Relaxed structures: Fr3Ag3Sb2

In Fr3Ag3Sb2, one Ag atom in 12 was replaced by Cd or Hg. All runs used one cell of 32 atoms, in which the atoms and the lattice relaxed.

Fr3Ag3Sb2 (R-3m), relaxed in r2SCAN (VASP):
{"group": "R-3m", "cell": {"a": 6.829, "c": 23.419}, "sites": [["Ag", "9d", 0, 0.5, 0.5], ["Fr", "3a", 0, 0, 0], ["Fr", "6c", 0, 0, 0.413], ["Sb", "6c", 0, 0, 0.2456]]}

Fr3Ag3Sb2 (R-3m), relaxed in HSE06 (VASP):
{"group": "R-3m", "cell": {"a": 6.883, "c": 23.439}, "sites": [["Ag", "9d", 0, 0.5, 0.5], ["Fr", "3a", 0, 0, 0], ["Fr", "6c", 0, 0, 0.412], ["Sb", "6c", 0, 0, 0.2452]]}

Cd substituting for Ag in Fr3Ag3Sb2 (R-3m), 1 in 12, relaxed in r2SCAN (VASP):
{"group": "C2/m", "cell": {"a": 17.498, "b": 13.748, "c": 11.116, "beta": 108.68}, "sites": [["Ag", "2a", 0, 0, 0], ["Ag", "4f", 0.25, 0.25, 0.5], ["Ag", "8j", 0.1247, 0.3746, 0.2492], ["Ag", "8j", 0.1249, 0.1249, 0.2504], ["Cd", "2b", 0, 0.5, 0], ["Fr", "4h", 0, 0.2465, 0.5], ["Fr", "4i", 0.1633, 0, 0.5891], ["Fr", "4i", 0.1663, 0.5, 0.5885], ["Fr", "4i", 0.2463, 0, 0.0019], ["Fr", "8j", 0.0877, 0.246, 0.9105], ["Sb", "4i", 0.0041, 0.5, 0.2488], ["Sb", "4i", 0.0046, 0, 0.246], ["Sb", "8j", 0.2448, 0.2505, 0.254]]}

Cd substituting for Ag in Fr3Ag3Sb2 (R-3m), 1 in 12, relaxed in PBEsol (VASP):
{"group": "C2/m", "cell": {"a": 17.226, "b": 13.38, "c": 10.889, "beta": 109.02}, "sites": [["Ag", "2a", 0, 0, 0], ["Ag", "4f", 0.25, 0.25, 0.5], ["Ag", "8j", 0.1248, 0.1245, 0.25], ["Ag", "8j", 0.1249, 0.374, 0.2503], ["Cd", "2b", 0, 0.5, 0], ["Fr", "4h", 0, 0.2465, 0.5], ["Fr", "4i", 0.1632, 0, 0.5879], ["Fr", "4i", 0.1662, 0.5, 0.5885], ["Fr", "4i", 0.247, 0, 0.0006], ["Fr", "8j", 0.0877, 0.246, 0.9111], ["Sb", "4i", 0.0023, 0, 0.248], ["Sb", "4i", 0.0029, 0.5, 0.2518], ["Sb", "8j", 0.2468, 0.25, 0.252]]}

Hg substituting for Ag in Fr3Ag3Sb2 (R-3m), 1 in 12, relaxed in r2SCAN (VASP):
{"group": "C2/m", "cell": {"a": 17.503, "b": 13.706, "c": 11.104, "beta": 108.23}, "sites": [["Ag", "2b", 0, 0.5, 0], ["Ag", "4f", 0.25, 0.25, 0.5], ["Ag", "8j", 0.1251, 0.3756, 0.2498], ["Ag", "8j", 0.1273, 0.1318, 0.2607], ["Fr", "4h", 0, 0.2545, 0.5], ["Fr", "4i", 0.1641, 0.5, 0.5877], ["Fr", "4i", 0.1644, 0, 0.5912], ["Fr", "4i", 0.246, 0.5, 0.9993], ["Fr", "8j", 0.0869, 0.2513, 0.9122], ["Hg", "2a", 0, 0, 0], ["Sb", "4i", 0.0041, 0.5, 0.2459], ["Sb", "4i", 0.0096, 0, 0.2517], ["Sb", "8j", 0.2471, 0.2523, 0.2543]]}

Hg substituting for Ag in Fr3Ag3Sb2 (R-3m), 1 in 12, relaxed in PBEsol (VASP):
{"group": "C2/m", "cell": {"a": 17.2, "b": 13.386, "c": 10.884, "beta": 108.73}, "sites": [["Ag", "2a", 0, 0, 0], ["Ag", "4f", 0.25, 0.25, 0.5], ["Ag", "8j", 0.1252, 0.1244, 0.2499], ["Ag", "8j", 0.1273, 0.3653, 0.2632], ["Fr", "4h", 0, 0.2449, 0.5], ["Fr", "4i", 0.1635, 0.5, 0.5912], ["Fr", "4i", 0.1652, 0, 0.5883], ["Fr", "4i", 0.2451, 0, 0.9996], ["Fr", "8j", 0.0865, 0.2493, 0.9123], ["Hg", "2b", 0, 0.5, 0], ["Sb", "4i", 0.0024, 0, 0.248], ["Sb", "4i", 0.0092, 0.5, 0.2544], ["Sb", "8j", 0.2496, 0.247, 0.2524]]}

Hg substituting for Ag in Fr3Ag3Sb2 (R-3m), 1 in 12, relaxed in HSE06 (VASP):
{"group": "C2/m", "cell": {"a": 17.537, "b": 13.83, "c": 11.159, "beta": 107.83}, "sites": [["Ag", "2b", 0, 0.5, 0], ["Ag", "4f", 0.25, 0.25, 0.5], ["Ag", "8j", 0.1248, 0.3754, 0.25], ["Ag", "8j", 0.1273, 0.1306, 0.2572], ["Fr", "4h", 0, 0.2554, 0.5], ["Fr", "4i", 0.1628, 0.5, 0.5889], ["Fr", "4i", 0.1636, 0, 0.5919], ["Fr", "4i", 0.2448, 0.5, 0.9994], ["Fr", "8j", 0.0885, 0.2518, 0.9114], ["Hg", "2a", 0, 0, 0], ["Sb", "4i", 0.0044, 0.5, 0.2454], ["Sb", "4i", 0.0096, 0, 0.2497], ["Sb", "8j", 0.2467, 0.2525, 0.255]]}
